Relaxed structures from a DFT study of a free-standing (101) film of 8 cation layers cut from tetragonal (P42/nmc) HfO2; indexed on a 3.6 × 3.6 × 5.2 Å cell, with 4 × (O replaced by 2 F) on each face per 45 Å² cell

They can include metastable forms, forms that only their symmetry keeps from distorting, and reference structures, such as a clean host or a free molecule. Many lattices were held, and may come from another functional. Learned potentials proposed many of the starting structures, and made any amorphous part.

A film (16 F, 32 Hf and 56 O atoms), relaxed in r2SCAN+rVV10:
104
Lattice="7.1306 0 0 3.5653 6.2695 0 0 0 38.4" pbc="T T F"
F 1.346 1.04 7.004
F 6.336 2.555 7.493
F 9.887 5.975 7.548
F 4.954 4.586 7.615
F 3.625 2.372 7.837
O 7.194 6.14 8.125
Hf 5.23 1.104 8.566
O 8.727 3.456 8.704
Hf 1.954 1.312 8.753
Hf 6.795 4.287 8.78
Hf 3.379 4.505 8.998
F 7.135 1.633 9.54
F 5.163 3.114 9.528
O 5.108 5.753 9.73
O 9.237 5.901 9.89
F 3.669 1.39 10.029
O 7.07 4.27 10.82
O 3.394 4.103 10.986
O 1.747 1.597 11.42
O 5.441 1.524 11.74
Hf 5.385 5.604 11.802
Hf 8.993 5.623 11.941
Hf 7.171 2.525 12.044
Hf 3.612 2.353 12.063
O 3.542 0.093 12.521
O 3.663 6.241 12.633
O 5.35 3.811 12.827
O 8.784 3.781 12.876
O 3.524 2.3 14.053
O 7.109 2.286 14.052
O 8.917 5.888 14.338
O 5.39 5.838 14.486
Hf 7.158 0.414 14.944
Hf 5.368 3.631 14.916
Hf 8.915 3.592 14.932
Hf 3.593 0.434 14.985
O 3.558 4.427 15.513
O 7.158 4.421 15.549
O 1.768 1.745 15.831
O 5.316 1.755 15.819
O 3.571 0.296 17.016
O 7.109 0.294 16.996
O 5.352 3.872 17.284
O 8.921 3.858 17.311
Hf 1.785 1.591 17.879
Hf 5.347 1.579 17.865
Hf 3.572 4.705 17.896
Hf 7.137 4.697 17.9
O 3.57 2.43 18.467
O 7.127 2.428 18.473
O 5.344 5.991 18.759
O 8.911 5.99 18.772
O 3.575 4.552 19.943
O 7.131 4.551 19.949
O 1.786 1.844 20.235
O 5.34 1.842 20.246
Hf 3.563 2.693 20.844
Hf 7.126 2.682 20.831
Hf 5.337 5.837 20.807
Hf 8.904 5.839 20.822
O 3.552 0.399 21.434
O 7.124 0.418 21.394
O 5.348 3.974 21.702
O 8.934 3.974 21.708
O 3.594 2.523 22.891
O 7.157 2.527 22.88
O 5.31 6.101 23.17
O 8.921 6.115 23.184
Hf 5.312 3.845 23.74
Hf 3.537 0.641 23.78
Hf 7.126 0.682 23.78
Hf 8.876 3.828 23.76
O 7.096 4.704 24.224
O 3.535 4.644 24.395
O 5.395 1.958 24.639
O 1.814 1.974 24.664
O 7.271 0.496 25.826
O 3.58 0.458 25.874
O 5.378 4.163 26.128
O 8.785 4.201 26.105
Hf 5.285 1.88 26.62
Hf 1.745 1.771 26.713
Hf 3.47 4.9 26.724
O 3.504 2.739 26.91
Hf 7.072 4.941 26.864
O 7.112 2.614 27.356
O 5.533 0.117 27.668
O 5.407 6.229 27.839
F 5.207 3.064 28.68
O 3.157 4.563 28.763
O 7.345 4.756 28.923
O 1.867 2.31 29.097
F 3.92 1.121 29.155
Hf 7.075 2.783 29.657
Hf 9.039 5.906 29.672
Hf 2.104 0.214 29.84
O 7.212 0.708 30
Hf 3.575 3.102 30.078
F 5.075 4.683 30.602
F 5.281 2.174 30.862
F 7.458 5.965 31.038
F 2.596 4.53 31.154
F 2.61 1.717 31.303
F 7.559 3.333 31.396

A film (16 F, 32 Hf and 56 O atoms), relaxed in r2SCAN+rVV10:
104
Lattice="7.1306 0 0 3.5653 6.2695 0 0 0 40" pbc="T T F"
F 1.734 1.702 7
F 3.887 3.757 7.594
F 6.498 1.86 8.063
F 5.838 5.719 8.273
F 8.17 6.17 8.326
Hf 1.392 1.327 8.81
O 8.431 3.507 8.985
F 3.508 5.979 9.01
Hf 3.199 3.959 9.357
O 3.31 1.892 9.556
Hf 7.097 4.83 9.608
Hf 5.366 1.335 9.668
F 5.362 3.551 9.682
O 7.238 1.728 10.439
O 8.591 5.8 10.59
F 5.525 5.976 10.609
O 3.22 4.041 11.459
O 6.989 4.274 11.715
O 5.192 1.805 11.796
O 1.889 1.504 12.34
Hf 7.161 2.303 12.43
Hf 8.952 5.393 12.556
Hf 5.494 5.698 12.714
Hf 3.573 2.49 12.765
O 7.09 0.07 12.934
O 3.765 0.153 13.304
O 8.828 3.662 13.58
O 5.005 3.896 13.564
O 6.753 2.153 14.487
O 3.515 2.297 14.851
O 5.385 6.068 14.874
O 9.04 5.782 15.043
Hf 3.7 0.355 15.54
Hf 5.396 3.479 15.538
Hf 7.186 0.495 15.631
Hf 9.061 3.665 15.628
O 7.141 4.41 16.039
O 3.707 4.494 16.219
O 5.337 1.654 16.512
O 1.489 1.858 16.483
O 3.408 0.268 17.566
O 7.116 0.299 17.714
O 5.407 3.805 17.947
O 8.956 3.937 17.904
Hf 1.771 1.55 18.497
Hf 3.649 4.686 18.522
Hf 7.159 4.721 18.539
Hf 5.405 1.6 18.559
O 3.559 2.393 19.089
O 7.159 2.463 19.141
O 5.355 5.96 19.402
O 8.842 6.009 19.422
O 3.658 4.512 20.574
O 7.123 4.572 20.587
O 1.743 1.794 20.85
O 5.349 1.864 20.912
Hf 3.497 2.654 21.432
Hf 7.134 2.713 21.499
Hf 5.314 5.804 21.452
Hf 8.82 5.848 21.476
O 3.498 0.458 22.048
O 7.084 0.313 22.095
O 8.928 3.962 22.273
O 5.528 3.997 22.439
O 7.441 2.391 23.507
O 3.578 2.613 23.48
O 8.763 6.033 23.774
O 5.337 6.12 23.969
Hf 6.977 0.593 24.367
Hf 8.856 3.765 24.358
Hf 3.514 0.789 24.458
Hf 5.208 3.911 24.461
O 3.431 4.752 24.957
O 5.399 1.965 25.139
O 7.094 4.447 25.128
O 2.173 2.118 25.514
O 3.917 0.359 26.426
O 7.221 0.605 26.413
O 5.143 4.107 26.692
O 8.954 4.192 27.079
Hf 5.339 1.772 27.229
Hf 6.983 4.832 27.283
Hf 3.526 5.144 27.441
Hf 1.75 1.963 27.569
O 7.02 2.759 27.66
O 3.722 2.448 28.204
O 5.492 6.258 28.279
O 5.701 0.228 28.539
F 6.955 4.557 29.388
O 3.894 4.728 29.403
O 1.675 2.531 29.56
F 3.553 0.711 30.318
Hf 3.548 2.927 30.328
O 5.604 2.371 30.446
Hf 5.383 5.701 30.388
Hf 5.715 0.305 30.642
O 0.484 0.754 31.014
F 8.973 4.553 30.982
Hf 7.523 2.935 31.19
F 4.309 4.362 31.67
F 6.642 4.813 31.724
F 2.417 2.405 31.936
F 5.029 0.5 32.408
F 7.182 2.563 33

A film (16 F, 32 Hf and 56 O atoms), relaxed in r2SCAN+rVV10:
104
Lattice="7.1306 0 0 3.5653 6.2695 0 0 0 38.3" pbc="T T F"
F 5.656 1.166 6.98
F 7.873 2.646 7.353
F 9.191 4.686 7.403
F 3.43 2.591 7.587
F 4.285 6.058 7.583
O 6.942 6.208 7.928
Hf 1.956 1.295 8.419
O 5.488 3.585 8.586
Hf 7.38 4.404 8.581
Hf 5.155 1.431 8.789
Hf 3.622 4.489 8.767
F 1.883 3.294 9.383
F 7.198 1.71 9.461
O 9.17 5.811 9.549
O 3.419 1.563 9.817
F 5.036 5.989 9.797
O 7.115 4.405 10.654
O 3.732 4.227 10.796
O 5.432 1.639 11.205
O 1.676 1.528 11.635
Hf 8.903 5.646 11.608
Hf 3.53 2.398 11.785
Hf 7.125 2.615 11.852
Hf 5.314 5.657 11.918
O 3.644 0.14 12.403
O 10.588 6.227 12.515
O 8.868 3.853 12.613
O 5.461 3.775 12.701
O 3.574 2.339 13.838
O 7.147 2.304 13.856
O 5.364 5.913 14.108
O 8.882 5.823 14.364
Hf 8.91 3.64 14.723
Hf 7.11 0.432 14.752
Hf 3.565 0.483 14.768
Hf 5.352 3.575 14.762
O 3.598 4.443 15.327
O 7.097 4.413 15.362
O 1.802 1.75 15.619
O 5.349 1.738 15.63
O 3.561 0.303 16.811
O 7.143 0.302 16.808
O 5.344 3.843 17.118
O 8.918 3.869 17.071
Hf 1.787 1.573 17.666
Hf 5.346 1.578 17.696
Hf 3.564 4.705 17.693
Hf 7.132 4.703 17.681
O 3.56 2.427 18.269
O 7.139 2.425 18.278
O 5.352 5.979 18.559
O 8.914 5.978 18.562
O 3.565 4.547 19.742
O 7.134 4.548 19.74
O 1.791 1.829 20.034
O 5.343 1.831 20.024
Hf 3.565 2.683 20.636
Hf 7.135 2.678 20.606
Hf 5.352 5.82 20.608
Hf 8.915 5.823 20.621
O 3.564 0.387 21.231
O 7.138 0.413 21.184
O 5.339 3.954 21.494
O 8.922 3.953 21.491
O 3.551 2.506 22.683
O 7.133 2.517 22.672
O 8.95 6.112 22.94
O 5.318 6.082 22.975
Hf 7.13 0.681 23.54
Hf 8.916 3.773 23.534
Hf 3.572 0.615 23.579
Hf 5.371 3.823 23.55
O 7.165 4.702 23.938
O 3.552 4.613 24.194
O 5.336 1.952 24.446
O 1.778 1.917 24.463
O 7.023 0.481 25.601
O 3.613 0.402 25.688
O 5.459 4.297 25.787
O 8.837 4.116 25.899
Hf 3.602 4.868 26.384
Hf 5.357 1.64 26.45
Hf 1.821 1.856 26.517
O 3.676 2.727 26.666
Hf 7.143 4.879 26.694
O 7.05 2.617 27.097
O 1.62 0.028 27.506
O 8.932 6.119 27.647
O 1.932 2.692 28.484
F 3.88 4.535 28.505
F 5.283 2.545 28.84
O 6.878 4.713 28.753
F 3.468 0.961 28.919
Hf 7.327 2.824 29.511
Hf 5.294 6.035 29.535
O 6.993 0.67 29.716
Hf 8.667 6.119 29.72
Hf 3.395 2.96 29.882
O 9.105 4.316 30.374
F 1.921 1.664 30.715
F 4.631 4.466 30.719
F 4.608 1.608 30.948
F 6.855 5.838 30.899
F 6.824 3.088 31.32

A film (16 F, 32 Hf and 56 O atoms), relaxed in r2SCAN+rVV10:
104
Lattice="7.1306 0 0 3.5653 6.2695 0 0 0 41.2" pbc="T T F"
F 7.264 4.279 6.995
F 1.403 2.175 8.543
F 6.014 2.19 8.553
F 9.54 4.499 8.559
Hf 7.44 3.889 8.806
F 5.467 4.38 9.279
F 7.578 5.937 9.335
F 0.192 0.179 9.374
O 3.653 2.238 10.222
Hf 5.371 1.177 10.251
Hf 3.638 4.538 10.325
Hf 1.732 1.456 10.488
F 8.759 3.656 10.53
O 6.963 2.214 10.894
O 9.409 5.779 11.278
O 5.266 5.909 11.264
O 4.015 3.997 12.207
O 5.128 1.53 12.501
O 1.822 1.993 12.477
O 7.207 4.386 12.744
Hf 6.979 2.386 13.087
Hf 5.318 5.372 13.231
Hf 8.75 5.697 13.275
Hf 3.518 2.479 13.499
O 7.146 0.191 13.626
O 3.353 0.355 13.886
O 5.358 3.493 14.237
O 2.288 3.999 14.263
O 7.559 2.235 15.085
O 8.838 6.166 15.467
O 3.59 2.312 15.593
O 5.229 5.744 15.556
Hf 3.406 0.342 16.153
Hf 7.079 0.522 16.178
Hf 8.872 3.489 16.19
Hf 5.181 3.674 16.287
O 7.111 4.439 16.662
O 3.423 4.564 16.841
O 1.746 1.615 17.119
O 5.721 1.893 17.101
O 3.745 0.286 18.168
O 7.132 0.308 18.33
O 8.852 3.799 18.526
O 5.296 3.946 18.519
Hf 5.364 1.546 19.1
Hf 3.47 4.706 19.122
Hf 7.103 4.733 19.144
Hf 1.71 1.6 19.175
O 3.565 2.395 19.688
O 7.097 2.483 19.759
O 8.895 5.947 20.008
O 5.436 6.009 20.021
O 3.482 4.522 21.182
O 7.145 4.58 21.198
O 5.375 1.776 21.447
O 1.779 1.865 21.513
Hf 3.63 2.661 22.031
Hf 7.109 2.711 22.103
Hf 5.438 5.821 22.08
Hf 8.936 5.797 22.061
O 7.179 0.317 22.683
O 3.62 0.459 22.678
O 5.344 3.951 22.877
O 8.74 3.97 23.032
O 6.76 2.37 24.105
O 3.601 2.64 24.086
O 5.484 5.965 24.364
O 8.93 6.089 24.535
Hf 7.293 0.585 24.917
Hf 3.603 0.766 25.014
Hf 5.396 3.735 25.028
Hf 9.069 3.915 25.048
O 1.756 1.946 25.612
O 3.678 4.783 25.647
O 7.204 4.369 25.733
O 4.921 2.019 26.117
O 3.059 0.261 26.942
O 7.119 0.763 26.967
O 9.12 3.904 27.318
O 5.33 4.067 27.572
Hf 1.827 1.779 27.705
Hf 7.291 4.832 27.928
Hf 3.592 5.154 27.972
Hf 5.497 1.87 28.116
O 8.835 6.14 28.461
O 3.524 2.269 28.725
O 7.346 2.727 28.702
O 1.331 0.26 28.996
O 3.645 4.619 29.939
O 6.631 4.748 29.924
O 5.513 2.042 30.311
F 3.715 0.603 30.67
Hf 3.613 2.802 30.715
Hf 5.272 5.989 30.878
O 1.692 2.021 30.98
Hf 7.105 3.081 30.952
F 5.155 4.078 31.828
F 8.465 4.592 31.865
F 10.576 6.148 31.925
Hf 5.037 0.37 32.393
F 6.502 6.028 32.642
F 3.942 2.083 32.659
F 6.463 2.068 32.651
F 8.778 6.251 34.205

A film (16 F, 32 Hf and 56 O atoms), relaxed in r2SCAN+rVV10:
104
Lattice="7.1306 0 0 3.5653 6.2695 0 0 0 40.1" pbc="T T F"
F 5.158 1.327 7.014
F 2.743 4.125 7.78
F 7.57 2.78 8.249
F 2.91 1.424 8.413
O 6.948 0.273 8.787
Hf 5.146 1.321 8.882
O 5.021 3.379 8.865
F 7.924 5.589 8.875
Hf 3.497 4.595 9.459
Hf 6.749 4.1 9.644
Hf 1.314 1.324 9.65
F 9.011 3.37 10.117
O 5.324 5.618 10.115
O 6.645 2.2 10.455
F 3.826 1.273 10.614
F 9.502 5.734 10.924
O 4.118 3.813 11.482
O 7.113 4.494 11.603
O 1.515 1.335 11.776
Hf 5.191 5.408 12.391
Hf 3.356 2.243 12.558
Hf 7 2.538 12.622
O 5.317 1.429 12.724
Hf 8.626 5.641 12.813
O 8.892 3.599 13.207
O 3.2 0.194 13.303
O 3.522 5.76 13.405
O 5.803 3.884 13.685
O 7.594 1.878 14.485
O 3.568 2.437 14.574
O 8.608 5.646 14.905
Hf 8.798 3.435 15.392
Hf 6.92 0.223 15.524
O 5.31 5.771 15.504
Hf 3.431 0.582 15.609
Hf 5.158 3.671 15.669
O 5.359 1.643 16.227
O 3.297 4.427 16.178
O 7.108 3.886 16.333
O 2.158 1.886 16.643
O 3.845 0.039 17.533
O 7.132 0.31 17.563
O 5.129 3.795 17.863
Hf 5.304 1.475 18.352
O 8.907 3.83 18.36
Hf 6.982 4.532 18.508
Hf 3.479 4.817 18.644
Hf 1.708 1.684 18.652
O 6.983 2.408 18.956
O 3.647 2.193 19.269
O 5.334 5.99 19.382
O 9.117 6.114 19.548
O 6.949 4.414 20.553
O 3.6 4.535 20.716
O 1.719 2.061 20.832
O 5.513 1.849 21.146
Hf 3.657 2.573 21.449
Hf 5.453 5.711 21.454
Hf 9.08 5.994 21.593
O 3.59 0.427 21.742
Hf 7.192 2.782 21.748
O 7.367 0.461 22.237
O 5.367 3.949 22.537
O 8.656 4.216 22.566
O 3.211 2.371 23.459
O 5.389 0.368 23.768
O 7.139 2.614 23.872
O 5.635 6.1 23.924
Hf 7.339 0.586 24.432
Hf 9.067 3.675 24.491
Hf 5.577 4.034 24.576
O 3.622 4.755 24.597
Hf 3.699 0.821 24.709
O 7.454 4.879 25.195
O 1.799 1.821 25.526
O 4.904 2.378 25.615
O 6.695 0.373 26.416
O 5.41 4.766 26.695
O 9.298 4.063 26.798
O 3.606 0.657 26.893
Hf 7.437 4.885 27.288
O 7.181 2.828 27.377
Hf 5.498 1.719 27.479
Hf 2.01 2.013 27.543
Hf 3.741 5.118 27.709
O 3.852 2.921 28.324
O 8.95 6.033 28.497
O 1.25 0.443 28.619
F 6.561 4.791 29.177
F 8.672 2.982 29.487
O 5.853 2.056 29.646
F 3.487 0.885 29.984
O 3.608 4.907 29.986
Hf 5.747 0.156 30.457
Hf 4.052 2.932 30.45
Hf 5.435 5.93 30.641
O 7.476 0.877 31.235
Hf 7.351 2.936 31.218
F 8.138 4.936 31.227
O 5.548 3.983 31.313
F 2.456 2.832 31.688
F 4.927 1.476 31.852
F 2.623 0.131 32.32
F 7.338 2.927 33.086
